Relaxed structures: Fm-3m Au(110) on I-43d Bi4Si3O12(110)

6 cells of Au(110) on 1 of Bi4Si3O12(110), with [1-10] along [1-1-1]; the film is strained by +1.7% and +1.7% in the plane and −2.0% along its normal. The learned potential PET-MAD placed the film on the substrate, for up to three pairs of terminations. DFT then relaxed up to 6 Å on each side of the interface, with the rest of the substrate held and the rest of the film rigid, and the same atoms of each slab alone.

The interface (Au48Bi20O60Si15), relaxed in r2SCAN+rVV10:
143
Lattice="8.8671 0 0 -2.9557 8.3599 0 0 0 43.2" pbc="T T F"
O -1.236 4.658 6.682
Bi 5.412 4.82 7.397
O 4.098 3.221 7.641
O -0.188 2.297 7.825
Si -0.736 3.811 7.956
Bi 0.673 7.048 8.298
O 4.181 0.701 8.549
O 6.651 3.698 8.721
O 4.493 8.1 8.796
Si 3.809 2.229 8.896
O 0.283 4.697 8.903
Bi 0.358 1.004 9.344
O 2.231 2.367 9.333
O 2.39 6.398 9.325
O 4.858 5.55 9.478
Si 3.929 6.907 9.701
O -0.508 7.369 10.016
O 4.603 2.641 10.282
Bi 1.614 4.24 10.583
Bi 6.086 4.132 10.868
O 0.068 2.558 11.082
O 3.819 7.352 11.264
Si -0.735 6.8 11.535
O 6.554 6.495 11.741
Bi 4.887 0.674 11.801
O 0.095 5.418 11.774
O 6.561 2.07 12.073
O 4.516 4.595 12.325
Si -0.73 2.074 12.462
O -0.198 7.901 12.614
O -0.198 0.612 12.879
O 2.121 4.018 13.129
Bi 4.912 6.947 13.09
O 3.863 2.047 13.159
Si 3.695 3.657 13.358
O -0.571 3.067 13.748
O 2.758 8.207 13.674
Bi 1.957 0.736 14.263
Bi 0.479 4.916 14.263
O -2.049 7.246 14.777
O 4.236 4.027 14.851
Si 2.217 7.837 15.168
Bi 6.39 2.767 15.435
O 2.385 6.227 15.366
O 0.643 8.198 15.396
O -1.676 4.792 15.646
O 1.28 3.721 15.911
Si -2.217 6.27 16.073
O 6.037 0.357 16.234
O 5.076 6.287 16.499
O 1.604 1.249 16.749
Bi 3.434 4.857 16.71
O 8.032 2.234 16.779
Si 0.739 2.612 16.977
O 5.34 3.246 17.294
O -1.352 6.754 17.368
Bi 2.997 0 17.883
Bi 7.431 0 17.883
O 3.081 6.754 18.397
O 0.907 3.246 18.471
Si 5.172 2.612 18.788
O 6.037 1.249 19.016
O 3.599 2.234 18.986
Bi -0.999 4.857 19.055
O 0.643 6.287 19.266
O 1.651 0.329 19.577
Si 2.211 6.269 19.677
O 5.724 3.719 19.824
O 2.738 4.808 20.15
Bi 1.956 2.752 20.344
O -2.033 6.209 20.448
O 5.125 8.223 20.403
Si -2.173 7.819 20.66
O -0.094 4.133 20.919
O 2.324 7.326 20.946
Bi 6.464 0.829 21.515
Bi 4.883 4.801 21.543
O 3.775 2.983 22.146
O -1.606 8.218 22.147
O 6.528 3.646 22.43
Si -0.702 3.75 22.377
O -0.233 2.191 22.603
Bi 0.837 6.895 22.643
O 4.452 0.593 23.046
O 4.367 8.081 23.151
Si 3.856 2.065 23.517
O -0.313 4.808 23.531
O 2.562 6.088 23.484
O 5.154 5.677 23.75
Bi 0.534 0.753 23.949
Si 3.939 6.755 24.024
O 2.388 1.866 24.197
O 4.863 2.753 24.596
Bi 6.538 4.272 24.851
O 3.839 7.184 25.57
Au -0.759 2.169 26.603
Au 2.188 2.176 26.678
Au 2.043 6.313 26.666
Au -0.7 6.402 26.676
Au 5.137 2.109 26.772
Au 5.427 6.194 26.781
Au 0.727 4.269 27.942
Au 3.651 4.312 27.943
Au 0.719 0.126 27.975
Au 3.665 0.091 27.98
Au 6.665 0.128 28.076
Au 6.688 4.229 28.116
Au 2.217 2.208 29.448
Au -0.719 2.223 29.48
Au 5.127 2.204 29.493
Au -0.751 6.389 29.525
Au 2.202 6.39 29.473
Au 5.122 6.421 29.521
Au 0.72 0.144 30.868
Au 3.663 0.129 30.878
Au 6.623 0.146 30.906
Au 0.737 4.303 30.867
Au 3.671 4.314 30.865
Au 6.629 4.31 30.913
Au -0.764 2.228 32.339
Au 2.192 2.228 32.339
Au 5.148 2.228 32.339
Au -0.764 6.408 32.339
Au 2.192 6.408 32.339
Au 5.148 6.408 32.339
Au 0.716 0.137 33.706
Au 3.671 0.137 33.706
Au 6.627 0.137 33.706
Au 0.716 4.317 33.706
Au 3.671 4.317 33.706
Au 6.627 4.317 33.706
Au -0.763 2.224 35.296
Au 2.193 2.224 35.296
Au 5.148 2.224 35.296
Au -0.763 6.404 35.296
Au 2.193 6.404 35.296
Au 5.148 6.404 35.296
Au 0.716 0.134 36.482
Au 3.671 0.134 36.482
Au 6.627 0.134 36.482
Au 0.716 4.314 36.482
Au 3.671 4.314 36.482
Au 6.627 4.314 36.482

The strained slab of Fm-3m Au(110) alone (Au48), relaxed in r2SCAN+rVV10:
48
Lattice="8.8671 0 0 -2.9557 8.3599 0 0 0 23.04" pbc="T T F"
Au 2.161 2.176 6.672
Au 5.117 2.172 6.676
Au 8.079 2.159 6.673
Au -0.784 6.354 6.672
Au 2.142 6.351 6.677
Au 5.132 6.352 6.679
Au 6.597 0.075 7.835
Au 3.642 4.269 7.837
Au 6.604 4.258 7.843
Au 0.695 0.083 7.859
Au 3.642 0.09 7.862
Au 0.682 4.256 7.857
Au 2.183 2.182 9.436
Au 5.136 2.173 9.437
Au 8.088 2.178 9.437
Au -0.782 6.351 9.437
Au 2.182 6.356 9.439
Au 5.132 6.359 9.438
Au 0.706 0.093 10.777
Au 3.66 0.085 10.778
Au 6.617 0.09 10.774
Au 0.707 4.271 10.778
Au 3.664 4.268 10.773
Au 6.613 4.269 10.774
Au -0.767 2.182 12.266
Au 2.189 2.182 12.266
Au 5.144 2.182 12.266
Au -0.767 6.362 12.266
Au 2.189 6.362 12.266
Au 5.144 6.362 12.266
Au 0.712 0.091 13.633
Au 3.668 0.091 13.633
Au 6.624 0.091 13.633
Au 0.712 4.271 13.633
Au 3.668 4.271 13.633
Au 6.624 4.271 13.633
Au -0.766 2.178 15.223
Au 2.189 2.178 15.223
Au 5.145 2.178 15.223
Au -0.766 6.358 15.223
Au 2.189 6.358 15.223
Au 5.145 6.358 15.223
Au 0.713 0.088 16.409
Au 3.668 0.088 16.409
Au 6.624 0.088 16.409
Au 0.713 4.268 16.409
Au 3.668 4.268 16.409
Au 6.624 4.268 16.409
